Relaxed structures from a DFT study of these cases:
- bis(ethylcyclopentadienyl)ruthenium adsorbed on a full inhibitor layer of 3-hexyne (bound by hexyne → C6H9* + ½ H2; 3.3 per nm²) on bare Mo(110)
- the reaction Ru(EtCp)2 → C14H17Ru* + H* (by C-H scission; Ru(EtCp)2 = bis(ethylcyclopentadienyl)ruthenium) at a full inhibitor layer of 3-hexyne (bound by hexyne → C6H9* + ½ H2; 3.3 per nm²) on bare Mo(110)
- the reaction Ru(EtCp)2 → Ru(EtCp)* + EtCp* (Ru(EtCp)2 = bis(ethylcyclopentadienyl)ruthenium) at a full inhibitor layer of 3-hexyne (bound by hexyne → C6H9* + ½ H2; 3.3 per nm²) on bare Mo(110)
- bis(ethylcyclopentadienyl)ruthenium adsorbed on a full inhibitor layer of 3-hexyne (bound by hexyne → C6H9* + ½ H2; 3.3 per nm²), less one molecule per cell, on bare Mo(110)
- the reaction Ru(EtCp)2 → C14H17Ru* + H* (by C-H scission; Ru(EtCp)2 = bis(ethylcyclopentadienyl)ruthenium) at a full inhibitor layer of 3-hexyne (bound by hexyne → C6H9* + ½ H2; 3.3 per nm²), less one molecule per cell, on bare Mo(110)
- the reaction Ru(EtCp)2 → Ru(EtCp)* + EtCp* (Ru(EtCp)2 = bis(ethylcyclopentadienyl)ruthenium) at a full inhibitor layer of 3-hexyne (bound by hexyne → C6H9* + ½ H2; 3.3 per nm²), less one molecule per cell, on bare Mo(110)

They can include metastable forms and reference structures, such as a clean host or a free molecule. Learned potentials proposed many of the starting structures, and made any amorphous part.

A slab (C44H63Mo88Ru), relaxed in r2SCAN+rVV10 with the first 44 atoms held:
196
Lattice="12.9631 0 0 -6.1003 11.8623 0 0 0 30" pbc="T T F"
Mo 6.482 0 6
Mo 9.15 0.539 6
Mo 11.819 1.078 6
Mo 1.525 1.618 6
Mo 4.194 2.157 6
Mo 6.863 2.696 6
Mo 9.532 3.235 6
Mo -0.762 3.774 6
Mo 1.906 4.314 6
Mo 4.575 4.853 6
Mo 7.244 5.392 6
Mo -3.05 5.931 6
Mo -0.381 6.47 6
Mo 2.288 7.01 6
Mo 4.957 7.549 6
Mo 7.625 8.088 6
Mo -2.669 8.627 6
Mo 0 9.166 6
Mo 2.669 9.706 6
Mo 5.338 10.245 6
Mo -4.957 10.784 6
Mo -2.288 11.323 6
Mo 0 0 8.223
Mo 2.669 0.539 8.223
Mo 5.338 1.078 8.223
Mo 8.007 1.618 8.223
Mo 10.676 2.157 8.223
Mo 0.381 2.696 8.223
Mo 3.05 3.235 8.223
Mo 5.719 3.774 8.223
Mo 8.388 4.314 8.223
Mo -1.906 4.853 8.223
Mo 0.763 5.392 8.223
Mo 3.431 5.931 8.223
Mo 6.1 6.47 8.223
Mo 8.769 7.01 8.223
Mo -1.525 7.549 8.223
Mo 1.144 8.088 8.223
Mo 3.813 8.627 8.223
Mo 6.482 9.166 8.223
Mo -3.813 9.706 8.223
Mo -1.144 10.245 8.223
Mo 1.525 10.784 8.223
Mo 4.194 11.323 8.223
Mo 9.123 0.527 10.44
Mo 11.815 1.055 10.404
Mo 4.198 2.158 10.427
Mo 6.868 2.716 10.413
Mo 1.908 4.325 10.403
Mo 2.283 7.018 10.437
Mo 7.641 8.072 10.444
Mo -2.69 8.616 10.438
Mo -0.018 9.172 10.445
Mo 6.493 0.002 10.473
Mo 1.523 1.611 10.457
Mo 9.536 3.243 10.467
Mo -0.749 3.765 10.47
Mo 4.565 4.86 10.456
Mo 7.247 5.408 10.457
Mo -3.022 5.941 10.51
Mo -0.376 6.473 10.484
Mo 4.96 7.558 10.475
Mo 2.682 9.704 10.467
Mo 5.343 10.254 10.453
Mo -4.952 10.783 10.47
Mo -2.295 11.332 10.466
Mo 5.396 1.174 12.619
Mo 8.037 1.641 12.649
Mo 10.685 2.167 12.574
Mo 0.399 2.665 12.579
Mo 3.02 3.196 12.603
Mo 5.73 3.779 12.615
Mo 8.441 4.355 12.648
Mo 0.717 5.368 12.61
Mo 3.468 5.935 12.614
Mo 6.083 6.444 12.647
Mo 1.238 8.121 12.622
Mo -3.808 9.648 12.582
Mo -1.197 10.172 12.58
Mo 4.175 11.314 12.601
Mo 0.074 0.042 12.656
Mo 2.782 0.492 12.71
Mo 8.747 7.03 12.685
Mo 3.829 8.672 12.664
Mo 6.444 9.175 12.669
Mo -1.84 4.816 12.817
Mo -1.568 7.546 12.779
Mo 1.408 10.83 12.816
H 7.068 7.668 13.739
C 9.033 2.848 14.109
C 4.012 4.34 14.113
C 0.214 7.015 14.089
C 5.684 10.988 14.129
C -1.702 11.697 14.126
C 4.911 9.803 14.234
C -0.282 11.588 14.156
C 5.059 5.286 14.254
C 10.289 3.485 14.35
C -0.723 5.98 14.358
C -3.399 8.107 14.543
H -2.307 8.258 14.739
H -3.795 9.158 14.658
C 3.306 3.291 14.818
C 1.219 7.711 14.838
H 2.483 0.361 14.942
C 8.276 1.899 14.881
C 6.551 11.777 14.939
H 12.307 0.927 15.123
C 0.679 11.078 15.056
H 3.971 2.539 15.225
H 6.407 2.963 15.161
H 1.4 4.22 15.197
H 3.027 6.548 15.229
H 0.922 8.672 15.213
H 1.576 11.683 15.155
C -2.663 11.75 15.291
H 8.901 1.162 15.396
H 8.054 6.826 15.474
H -2.976 10.734 15.538
H 10.932 1.923 15.599
C 2.061 3.477 15.648
C 5.606 5.654 15.633
H 4.052 8.36 15.562
C 4.622 9.286 15.626
C 7.136 2.391 15.742
H 1.5 2.536 15.706
C 10.914 3.017 15.67
H -1.007 3.328 15.711
H 6.657 5.346 15.652
H 5.621 6.746 15.702
C 2.151 6.948 15.746
C 8.991 7.308 15.754
C -0.954 5.764 15.855
H -5.166 10.264 15.853
H -1.918 5.291 15.971
H -3.277 6.498 15.953
H 5.583 9.023 16.083
H 2.925 10.528 16.066
C -5.677 11.193 16.104
H 6.617 1.55 16.202
H -0.228 5.027 16.215
H 1.655 6.093 16.211
H -0.643 9.819 16.205
H -1.265 7.874 16.267
C 0.28 10.389 16.329
H 1.155 0.025 16.517
H 4.741 1.218 16.45
C 3.889 10.285 16.508
C 3.866 0.587 16.592
H 7.486 3.045 16.552
H 2.511 7.589 16.555
H 4.454 11.215 16.605
H 2.281 3.794 16.679
H 1.046 9.72 16.724
C -0.896 6.984 16.771
H 4.962 3.984 16.872
H 9.665 4.303 16.94
C 4.909 5.074 16.859
H 3.859 5.359 16.906
H 6.593 10.96 16.92
H 3.065 1.21 16.991
C 10.185 3.343 16.978
C 8.709 8.113 17.001
H 0.108 7.212 17.121
H 0.106 11.141 17.108
H 9.44 2.585 17.216
H 6.595 7.519 17.419
H -2.398 9.308 17.418
H -1.99 11.706 17.351
H 3.721 9.88 17.51
H -1.533 6.828 17.643
C 7.439 8.144 17.669
C -3.425 9.082 17.661
H 10.897 3.373 17.805
H 5.399 5.442 17.763
H 7.779 4.492 18.379
C 7.473 9.138 18.694
C -4.188 9.725 18.685
H -2.428 5.177 18.873
Ru 8.929 7.616 19.16
H -3.839 10.512 19.336
H 6.658 9.405 19.351
C 7.7 4.56 19.468
C -2.953 5.773 19.602
H 7.288 2.438 19.688
H 6.673 4.865 19.685
H 8.995 2.863 19.864
C 8.636 5.611 19.973
C 7.976 3.188 20.084
H -1.378 7.202 20.31
C -2.394 6.843 20.366
C 8.358 6.585 20.985
H 7.862 3.217 21.17
C -3.42 7.347 21.224
H 7.403 6.724 21.472
H -3.318 8.16 21.926

A slab (C38H54Mo88Ru), relaxed in r2SCAN+rVV10 with the first 44 atoms held:
181
Lattice="12.9631 0 0 -6.1003 11.8623 0 0 0 30" pbc="T T F"
Mo 6.482 0 6
Mo 9.15 0.539 6
Mo 11.819 1.078 6
Mo 1.525 1.618 6
Mo 4.194 2.157 6
Mo 6.863 2.696 6
Mo 9.532 3.235 6
Mo -0.762 3.774 6
Mo 1.906 4.314 6
Mo 4.575 4.853 6
Mo 7.244 5.392 6
Mo -3.05 5.931 6
Mo -0.381 6.47 6
Mo 2.288 7.01 6
Mo 4.957 7.549 6
Mo 7.625 8.088 6
Mo -2.669 8.627 6
Mo 0 9.166 6
Mo 2.669 9.706 6
Mo 5.338 10.245 6
Mo -4.957 10.784 6
Mo -2.288 11.323 6
Mo 0 0 8.223
Mo 2.669 0.539 8.223
Mo 5.338 1.078 8.223
Mo 8.007 1.618 8.223
Mo 10.676 2.157 8.223
Mo 0.381 2.696 8.223
Mo 3.05 3.235 8.223
Mo 5.719 3.774 8.223
Mo 8.388 4.314 8.223
Mo -1.906 4.853 8.223
Mo 0.763 5.392 8.223
Mo 3.431 5.931 8.223
Mo 6.1 6.47 8.223
Mo 8.769 7.01 8.223
Mo -1.525 7.549 8.223
Mo 1.144 8.088 8.223
Mo 3.813 8.627 8.223
Mo 6.482 9.166 8.223
Mo -3.813 9.706 8.223
Mo -1.144 10.245 8.223
Mo 1.525 10.784 8.223
Mo 4.194 11.323 8.223
Mo 9.156 0.534 10.433
Mo 11.824 1.067 10.402
Mo 6.866 2.706 10.404
Mo 1.897 4.329 10.424
Mo 7.635 8.06 10.443
Mo -2.691 8.654 10.423
Mo 0.027 9.193 10.435
Mo -2.287 11.343 10.436
Mo 1.517 1.631 10.465
Mo 4.2 2.151 10.462
Mo 9.526 3.232 10.476
Mo -0.76 3.774 10.477
Mo 4.562 4.848 10.478
Mo 7.236 5.402 10.481
Mo 9.908 5.928 10.505
Mo -0.385 6.464 10.465
Mo 2.271 7.005 10.464
Mo 4.951 7.542 10.487
Mo 2.669 9.698 10.473
Mo 5.352 10.244 10.481
Mo -4.951 10.775 10.473
Mo 0.383 11.859 10.451
Mo -1.497 7.729 12.493
Mo -3.786 9.759 12.545
Mo 2.682 0.538 12.644
Mo 5.306 1.064 12.58
Mo 7.979 1.511 12.607
Mo 10.698 2.148 12.604
Mo 0.348 2.738 12.597
Mo 5.717 3.75 12.612
Mo 6.51 9.114 12.62
Mo -1.121 10.264 12.588
Mo 1.507 10.734 12.642
Mo 4.235 11.268 12.621
Mo 0.063 0.04 12.693
Mo 3.011 3.178 12.665
Mo 8.372 4.201 12.676
Mo 0.636 5.507 12.705
Mo 3.456 5.91 12.653
Mo 6.129 6.413 12.667
Mo 8.829 6.975 12.69
Mo 1.24 8.141 12.69
Mo 3.823 8.617 12.679
Mo -2.013 4.793 12.828
C -0.942 6.32 14.039
C 9.031 2.555 14.119
C -2.366 6.548 14.093
C 5.827 10.77 14.128
C 4.076 4.261 14.155
C 5.047 5.292 14.214
C 4.917 9.689 14.219
C 10.01 3.552 14.343
C 0.361 6.712 14.59
H 0.462 7.852 14.581
C 8.345 1.488 14.825
C 3.478 3.17 14.895
H 8.729 7.283 14.906
C 6.76 11.517 14.928
H 9.011 0.708 15.192
H 4.201 2.441 15.266
H 6.485 2.465 15.3
H 1.482 3.866 15.306
H 6.147 6.788 15.283
C -3.222 6.952 15.268
H -4.793 9.93 15.33
H 12.469 0.572 15.357
H 3.861 8.277 15.448
H -2.335 8.907 15.421
C 5.544 5.894 15.516
C 4.486 9.171 15.581
C 7.171 1.735 15.734
H -0.73 2.571 15.725
C 2.269 3.285 15.787
C 10.439 3.759 15.795
H 7.234 4.591 15.837
C -5.222 10.808 15.827
H 6.618 0.81 15.901
H -1.967 4.691 15.897
H 9.511 6.089 15.897
H 2.787 10.47 15.904
H 1.864 2.289 15.993
H 1.919 6.218 16.022
C 0.829 6.285 15.97
H 4.676 6.267 16.073
C -2.626 8.087 16.085
H 5.378 8.84 16.127
H -2.24 10.981 16.054
H -4.399 11.464 16.121
H 10.801 1.665 16.24
H 0.417 5.312 16.237
C 11.313 2.627 16.314
H 9.538 3.84 16.417
C 6.366 4.96 16.39
C 3.719 10.194 16.407
H -1.729 7.751 16.61
H 4.312 11.1 16.555
H 7.482 2.118 16.718
H 2.503 3.765 16.749
H 5.778 4.098 16.709
H 0.501 7.002 16.733
H -3.33 8.477 16.821
H 7.258 10.461 16.753
H 0.068 9.876 16.896
C -1.617 11.35 16.854
H 6.719 5.484 17.283
C -0.393 10.765 17.303
H -1.377 2.792 17.359
H 3.467 9.786 17.388
H 3.41 1.333 17.528
C 4.254 0.667 17.622
C 0.147 11.583 18.349
H 2.253 11.785 18.36
C 5.337 0.811 18.541
H -4.511 9.707 18.848
H -2.467 7.957 18.967
H 0.414 8.309 18.984
Ru -1.8 10.808 18.967
C 1.469 11.397 19.023
H 1.667 10.326 19.126
H 5.452 1.61 19.257
C -3.651 9.778 19.496
H -0.43 6.901 19.627
C -2.566 8.852 19.56
C 0.233 7.728 19.891
H 1.179 7.298 20.223
H 7.608 1.303 20.282
C 7.676 0.218 20.38
C -3.4 10.813 20.447
C -1.632 9.306 20.546
H -4.036 11.661 20.645
H 2.529 11.852 20.857
C -0.379 8.608 20.974
H 0.77 11.755 21.041
C -2.159 10.522 21.092
H 0.348 9.359 21.299
H -0.597 7.996 21.858
H -1.694 11.113 21.867

A slab (C38H54Mo88Ru), relaxed in r2SCAN+rVV10 with the first 44 atoms held:
181
Lattice="12.9631 0 0 -6.1003 11.8623 0 0 0 30" pbc="T T F"
Mo 6.482 0 6
Mo 9.15 0.539 6
Mo 11.819 1.078 6
Mo 1.525 1.618 6
Mo 4.194 2.157 6
Mo 6.863 2.696 6
Mo 9.532 3.235 6
Mo -0.762 3.774 6
Mo 1.906 4.314 6
Mo 4.575 4.853 6
Mo 7.244 5.392 6
Mo -3.05 5.931 6
Mo -0.381 6.47 6
Mo 2.288 7.01 6
Mo 4.957 7.549 6
Mo 7.625 8.088 6
Mo -2.669 8.627 6
Mo 0 9.166 6
Mo 2.669 9.706 6
Mo 5.338 10.245 6
Mo -4.957 10.784 6
Mo -2.288 11.323 6
Mo 0 0 8.223
Mo 2.669 0.539 8.223
Mo 5.338 1.078 8.223
Mo 8.007 1.618 8.223
Mo 10.676 2.157 8.223
Mo 0.381 2.696 8.223
Mo 3.05 3.235 8.223
Mo 5.719 3.774 8.223
Mo 8.388 4.314 8.223
Mo -1.906 4.853 8.223
Mo 0.763 5.392 8.223
Mo 3.431 5.931 8.223
Mo 6.1 6.47 8.223
Mo 8.769 7.01 8.223
Mo -1.525 7.549 8.223
Mo 1.144 8.088 8.223
Mo 3.813 8.627 8.223
Mo 6.482 9.166 8.223
Mo -3.813 9.706 8.223
Mo -1.144 10.245 8.223
Mo 1.525 10.784 8.223
Mo 4.194 11.323 8.223
Mo 9.159 0.532 10.43
Mo 11.822 1.067 10.406
Mo 6.869 2.698 10.411
Mo 1.898 4.331 10.424
Mo 7.635 8.06 10.442
Mo -2.692 8.655 10.421
Mo 0.028 9.192 10.432
Mo -2.288 11.344 10.436
Mo 1.516 1.633 10.466
Mo 4.197 2.151 10.462
Mo 9.527 3.227 10.478
Mo -0.76 3.772 10.478
Mo 4.564 4.848 10.476
Mo 7.235 5.402 10.474
Mo 9.91 5.927 10.5
Mo -0.383 6.465 10.463
Mo 2.275 7.006 10.468
Mo 4.951 7.543 10.486
Mo 2.669 9.699 10.475
Mo 5.353 10.244 10.481
Mo -4.951 10.776 10.472
Mo 0.383 11.86 10.452
Mo -1.493 7.73 12.484
Mo -3.786 9.757 12.542
Mo 2.682 0.541 12.64
Mo 5.3 1.066 12.587
Mo 7.955 1.525 12.626
Mo 10.681 2.144 12.616
Mo 0.348 2.738 12.595
Mo 5.715 3.751 12.603
Mo 6.51 9.115 12.62
Mo -1.121 10.265 12.589
Mo 1.505 10.732 12.635
Mo 4.23 11.266 12.628
Mo 0.059 0.039 12.694
Mo 3.019 3.184 12.662
Mo 8.371 4.218 12.655
Mo 0.638 5.506 12.702
Mo 3.466 5.915 12.667
Mo 6.127 6.412 12.661
Mo 8.829 6.972 12.688
Mo 1.241 8.138 12.693
Mo 3.825 8.619 12.683
Mo -2.011 4.795 12.821
C -0.948 6.323 14.03
C 9.027 2.572 14.12
C -2.369 6.561 14.085
C 5.825 10.772 14.132
C 4.065 4.282 14.167
C 5.091 5.26 14.234
C 4.928 9.68 14.223
C 9.998 3.577 14.336
C 0.352 6.693 14.595
H 0.475 7.83 14.598
C 8.199 1.648 14.865
C 3.477 3.173 14.89
H 8.725 7.281 14.913
C 6.757 11.52 14.932
H 1.449 3.822 15.225
H 8.722 0.787 15.282
H 4.207 2.466 15.288
H 6.617 3.043 15.294
C -3.212 6.981 15.264
H -4.815 9.92 15.339
H 12.463 0.576 15.36
H 6.109 6.741 15.405
H -2.416 8.98 15.352
C 5.722 5.72 15.544
H 3.914 8.243 15.458
C 4.516 9.152 15.587
C 7.087 2.164 15.743
C 2.225 3.242 15.727
H 6.607 5.103 15.733
H -0.784 2.556 15.752
C 10.413 3.786 15.791
C -5.224 10.811 15.83
H 6.315 1.407 15.89
H 1.832 2.233 15.887
H -1.969 4.702 15.896
H 9.552 6.132 15.922
H 2.801 10.43 15.894
C 0.786 6.236 15.975
H 1.872 6.155 16.049
C -2.622 8.15 16.036
H -2.197 11.072 15.992
H 5.419 8.847 16.131
H -4.386 11.458 16.102
H 10.716 1.681 16.23
H 0.36 5.26 16.21
C 11.249 2.63 16.322
H 9.507 3.895 16.401
C 3.73 10.165 16.407
H -1.674 7.866 16.499
H 3.894 6.254 16.589
H 4.31 11.08 16.557
H 7.45 2.451 16.742
H 2.4 3.702 16.712
H 0.448 6.94 16.745
H 0.233 10.162 16.701
C 4.805 5.678 16.76
H -3.294 8.507 16.816
H 7.264 10.486 16.768
C -1.579 11.472 16.781
H 4.516 4.65 16.985
C -0.288 10.993 17.158
H 11.506 2.782 17.374
H 3.475 9.757 17.388
C 4.217 0.739 17.598
H 3.316 1.331 17.556
H 5.309 6.093 17.635
H 8.405 0.319 18.137
C 0.219 11.825 18.208
C 5.323 0.957 18.475
H 0.816 8.567 18.76
C 1.577 11.735 18.828
H -2.027 7.951 18.859
H -4.228 9.505 18.872
H 1.858 10.682 18.916
Ru -1.621 10.857 18.888
H 5.398 1.744 19.208
H 0.132 7.079 19.411
C -2.178 8.825 19.472
C -3.345 9.646 19.478
C 0.727 7.959 19.663
H 1.722 7.613 19.948
H 7.632 1.633 20.101
C 7.785 0.555 20.185
C -1.247 9.346 20.426
C -3.148 10.682 20.439
H 8.77 0.394 20.625
H -3.852 11.46 20.688
C 0.083 8.762 20.787
H 7.032 0.166 20.873
C -1.857 10.496 21.021
H 0.75 9.571 21.097
H -0.04 8.118 21.667
H -1.416 11.111 21.792

A slab (C38H54Mo88Ru), relaxed in r2SCAN+rVV10 with the first 44 atoms held:
181
Lattice="12.9631 0 0 -6.1003 11.8623 0 0 0 30" pbc="T T F"
Mo 6.482 0 6
Mo 9.15 0.539 6
Mo 11.819 1.078 6
Mo 1.525 1.618 6
Mo 4.194 2.157 6
Mo 6.863 2.696 6
Mo 9.532 3.235 6
Mo -0.762 3.774 6
Mo 1.906 4.314 6
Mo 4.575 4.853 6
Mo 7.244 5.392 6
Mo -3.05 5.931 6
Mo -0.381 6.47 6
Mo 2.288 7.01 6
Mo 4.957 7.549 6
Mo 7.625 8.088 6
Mo -2.669 8.627 6
Mo 0 9.166 6
Mo 2.669 9.706 6
Mo 5.338 10.245 6
Mo -4.957 10.784 6
Mo -2.288 11.323 6
Mo 0 0 8.223
Mo 2.669 0.539 8.223
Mo 5.338 1.078 8.223
Mo 8.007 1.618 8.223
Mo 10.676 2.157 8.223
Mo 0.381 2.696 8.223
Mo 3.05 3.235 8.223
Mo 5.719 3.774 8.223
Mo 8.388 4.314 8.223
Mo -1.906 4.853 8.223
Mo 0.763 5.392 8.223
Mo 3.431 5.931 8.223
Mo 6.1 6.47 8.223
Mo 8.769 7.01 8.223
Mo -1.525 7.549 8.223
Mo 1.144 8.088 8.223
Mo 3.813 8.627 8.223
Mo 6.482 9.166 8.223
Mo -3.813 9.706 8.223
Mo -1.144 10.245 8.223
Mo 1.525 10.784 8.223
Mo 4.194 11.323 8.223
Mo 9.154 0.529 10.425
Mo 11.824 1.065 10.404
Mo 4.195 2.168 10.444
Mo 6.865 2.7 10.408
Mo 1.89 4.332 10.422
Mo 7.642 8.064 10.44
Mo -2.675 8.663 10.445
Mo 0.019 9.193 10.442
Mo -2.294 11.36 10.422
Mo 1.52 1.63 10.465
Mo 9.525 3.227 10.477
Mo -0.756 3.77 10.474
Mo 4.562 4.852 10.475
Mo 7.243 5.403 10.473
Mo -3.043 5.935 10.489
Mo -0.392 6.47 10.474
Mo 2.271 7.007 10.472
Mo 4.956 7.542 10.486
Mo 2.678 9.698 10.461
Mo 5.359 10.24 10.481
Mo -4.946 10.772 10.472
Mo 0.37 11.855 10.459
Mo -1.508 7.707 12.546
Mo -3.783 9.754 12.548
Mo 2.688 0.531 12.625
Mo 5.308 1.075 12.579
Mo 7.995 1.549 12.635
Mo 10.693 2.14 12.608
Mo 0.351 2.729 12.594
Mo 3.03 3.176 12.647
Mo 5.729 3.765 12.597
Mo 8.379 4.215 12.649
Mo 1.254 8.102 12.643
Mo 6.503 9.112 12.624
Mo 1.555 10.742 12.624
Mo 4.237 11.274 12.62
Mo 0.069 0.031 12.696
Mo 0.639 5.482 12.722
Mo 3.464 5.903 12.669
Mo 6.119 6.413 12.661
Mo 8.822 6.974 12.685
Mo 3.835 8.621 12.67
Mo -1.106 10.246 12.745
Mo -1.999 4.798 12.798
H 0.059 11.563 13.616
C 9.056 2.592 14.132
C -0.982 6.317 14.073
C -2.414 6.494 14.117
C 5.802 10.786 14.133
C 4.079 4.268 14.154
C 5.093 5.258 14.236
C 4.917 9.683 14.217
C 10.052 3.572 14.339
C 0.338 6.615 14.637
H 0.56 7.726 14.61
H 8.529 6.997 14.767
C 8.256 1.654 14.887
C 3.482 3.155 14.867
C -0.923 9.773 14.948
C 6.745 11.503 14.94
H 0.162 9.73 15.123
H 4.208 2.434 15.25
H 1.451 3.797 15.191
C 9.521 6.661 15.211
H 12.492 0.585 15.341
H 8.808 0.806 15.292
H 6.55 2.912 15.319
H -1.288 8.796 15.262
H 6.146 6.71 15.411
H 3.843 8.273 15.428
H -4.895 9.861 15.393
H -0.662 2.562 15.635
C 5.705 5.711 15.556
H 9.259 5.682 15.608
C 4.469 9.165 15.573
H -1.105 11.835 15.574
C 2.233 3.234 15.707
C 7.172 2.159 15.81
C 10.508 3.742 15.791
H 6.55 5.052 15.785
H 2.8 10.501 15.814
H -2.572 10.919 15.79
H 1.852 2.227 15.898
H -1.908 4.677 15.917
C -5.295 10.763 15.871
C -1.486 10.855 15.884
C 0.715 6.175 16.039
H -3.11 8.654 16.005
H 6.52 1.35 16.149
H 5.351 8.829 16.134
H 10.883 1.64 16.159
C 11.398 2.599 16.25
H 1.798 6.129 16.164
H -4.454 11.389 16.177
H 0.31 5.188 16.263
H 9.625 3.786 16.439
C -3.164 7.625 16.352
C 3.692 10.2 16.372
H 3.87 6.352 16.52
H 4.299 11.092 16.551
H 7.6 2.62 16.713
H 2.399 3.724 16.677
C 4.747 5.743 16.741
H 0.318 6.88 16.781
H -2.22 7.384 16.847
H 7.148 10.451 16.789
H 4.406 4.738 16.99
H 8.998 7.559 17.093
H -1.263 2.733 17.291
H 3.372 9.797 17.336
C -1.111 10.589 17.309
H 4.091 2.373 17.447
H 1.065 11.115 17.35
H 5.238 6.161 17.623
C 0.202 10.723 17.869
H 1.695 1.101 18.032
H -2.998 9.809 18.225
C -1.946 10.029 18.331
C 4.275 2.077 18.469
H 6.447 2.553 18.747
H 1.323 3.42 18.902
Ru 4.919 0.078 19.031
C 1.848 1.318 19.093
C 5.525 2.167 19.155
C 0.177 10.245 19.215
H -0.036 2.378 19.342
C 3.307 1.507 19.358
C 1.031 2.549 19.493
C -1.155 9.816 19.502
H 1.493 0.444 19.645
H 1.015 10.214 19.895
H -1.501 9.402 20.437
C 5.338 1.66 20.476
H 1.189 2.793 20.545
C 3.974 1.257 20.602
H 6.095 1.594 21.243
H 3.515 0.833 21.482

A slab (C38H54Mo88Ru), relaxed in r2SCAN+rVV10 with the first 44 atoms held:
181
Lattice="12.9631 0 0 -6.1003 11.8623 0 0 0 30" pbc="T T F"
Mo 6.482 0 6
Mo 9.15 0.539 6
Mo 11.819 1.078 6
Mo 1.525 1.618 6
Mo 4.194 2.157 6
Mo 6.863 2.696 6
Mo 9.532 3.235 6
Mo -0.762 3.774 6
Mo 1.906 4.314 6
Mo 4.575 4.853 6
Mo 7.244 5.392 6
Mo -3.05 5.931 6
Mo -0.381 6.47 6
Mo 2.288 7.01 6
Mo 4.957 7.549 6
Mo 7.625 8.088 6
Mo -2.669 8.627 6
Mo 0 9.166 6
Mo 2.669 9.706 6
Mo 5.338 10.245 6
Mo -4.957 10.784 6
Mo -2.288 11.323 6
Mo 0 0 8.223
Mo 2.669 0.539 8.223
Mo 5.338 1.078 8.223
Mo 8.007 1.618 8.223
Mo 10.676 2.157 8.223
Mo 0.381 2.696 8.223
Mo 3.05 3.235 8.223
Mo 5.719 3.774 8.223
Mo 8.388 4.314 8.223
Mo -1.906 4.853 8.223
Mo 0.763 5.392 8.223
Mo 3.431 5.931 8.223
Mo 6.1 6.47 8.223
Mo 8.769 7.01 8.223
Mo -1.525 7.549 8.223
Mo 1.144 8.088 8.223
Mo 3.813 8.627 8.223
Mo 6.482 9.166 8.223
Mo -3.813 9.706 8.223
Mo -1.144 10.245 8.223
Mo 1.525 10.784 8.223
Mo 4.194 11.323 8.223
Mo 9.159 0.537 10.416
Mo 11.829 1.066 10.414
Mo 6.869 2.709 10.404
Mo 1.901 4.327 10.432
Mo 7.633 8.073 10.443
Mo -2.686 8.655 10.417
Mo 0.031 9.191 10.424
Mo 1.521 1.639 10.469
Mo 4.193 2.151 10.467
Mo 9.531 3.234 10.474
Mo -0.755 3.77 10.478
Mo 4.56 4.848 10.478
Mo 7.236 5.404 10.475
Mo -3.052 5.936 10.49
Mo -0.383 6.46 10.463
Mo 2.272 7.004 10.456
Mo 4.953 7.542 10.483
Mo 2.681 9.694 10.453
Mo 5.356 10.245 10.473
Mo -4.951 10.783 10.495
Mo -2.296 11.339 10.454
Mo 0.385 11.856 10.451
Mo -1.509 7.7 12.484
Mo 5.381 1.116 12.57
Mo 8 1.569 12.615
Mo 10.688 2.156 12.62
Mo 0.364 2.71 12.597
Mo 5.721 3.753 12.613
Mo 6.483 9.128 12.641
Mo -3.848 9.726 12.585
Mo -1.124 10.278 12.64
Mo 1.509 10.764 12.625
Mo 4.204 11.285 12.587
Mo 0.053 0.033 12.719
Mo 2.705 0.456 12.717
Mo 3.036 3.15 12.672
Mo 8.385 4.238 12.651
Mo 0.641 5.506 12.702
Mo 3.461 5.91 12.652
Mo 6.135 6.427 12.662
Mo 8.841 6.988 12.67
Mo 1.226 8.127 12.658
Mo 3.807 8.615 12.653
Mo -1.992 4.796 12.813
H -0.036 11.373 13.739
C -0.944 6.312 14.045
C 9.035 2.607 14.131
C -2.367 6.55 14.106
C 4.048 4.333 14.156
C 5.095 5.288 14.225
C 4.847 9.703 14.193
C 5.669 10.854 14.151
C 10.023 3.594 14.35
C -2.685 10.682 14.415
H -1.752 10.01 14.5
C 0.36 6.724 14.58
H 0.443 7.865 14.556
H -3.458 9.95 14.763
C 8.212 1.674 14.871
C 3.448 3.247 14.899
H 8.905 7.529 15.022
C 6.539 11.565 15.013
H 12.341 0.72 15.237
H 6.493 2.931 15.233
H 1.417 3.914 15.174
H 4.4 0.544 15.261
H 8.75 0.829 15.298
H 4.177 2.569 15.342
C -3.23 6.847 15.317
H 3.684 8.293 15.317
H 6.216 6.715 15.376
C 5.721 5.743 15.538
C 4.319 9.17 15.515
H 9.233 5.935 15.649
C -2.458 11.683 15.576
C 2.186 3.354 15.713
H 2.635 10.495 15.721
H 2.734 0.387 15.782
C 7.106 2.191 15.758
H -0.751 2.609 15.818
C 10.428 3.813 15.808
H 6.534 5.049 15.782
H 7.713 9.936 15.835
H 1.784 2.356 15.915
H -1.966 4.736 15.911
H 1.929 6.202 15.985
C 0.845 6.323 15.962
H 6.448 1.386 16.098
H 5.161 8.797 16.112
C 7.236 10.87 16.146
H -1.913 8.357 16.161
H 10.752 1.717 16.282
H 0.395 5.38 16.273
C 3.513 10.195 16.301
C 11.269 2.675 16.367
H 9.519 3.918 16.413
H 0.25 10.911 16.391
H 3.949 6.535 16.512
C -2.478 7.48 16.477
H 4.106 11.091 16.503
H -4.976 11.513 16.601
H 7.504 2.681 16.659
H 2.341 3.857 16.679
C 4.765 5.844 16.72
H 0.572 7.084 16.702
C -1.951 10.997 16.813
H 4.328 4.871 16.946
H -1.77 6.765 16.9
H 6.519 10.616 16.94
C -0.574 10.656 17.045
H -3.167 7.786 17.265
H 3.171 9.783 17.253
H -1.461 2.847 17.421
H 5.29 6.196 17.611
H 4.711 2.764 17.689
C -2.708 10.456 17.905
H -3.778 10.517 18.025
H 2.093 2.151 18.271
C -0.487 9.918 18.264
C 4.842 2.204 18.605
Ru 4.802 0.036 18.686
H 7.061 1.875 18.689
H 0.418 9.534 18.712
C -1.807 9.795 18.797
C 6.087 1.736 19.131
C 2.337 2.131 19.336
C 3.788 1.792 19.486
H 1.554 0.154 19.741
H 2.176 3.154 19.7
H -2.079 9.292 19.714
H 0.352 1.447 19.865
C 1.392 1.184 20.064
C 5.81 1.028 20.34
C 4.399 1.063 20.559
H 6.539 0.54 20.97
H 1.541 1.222 21.145
H 3.878 0.602 21.385
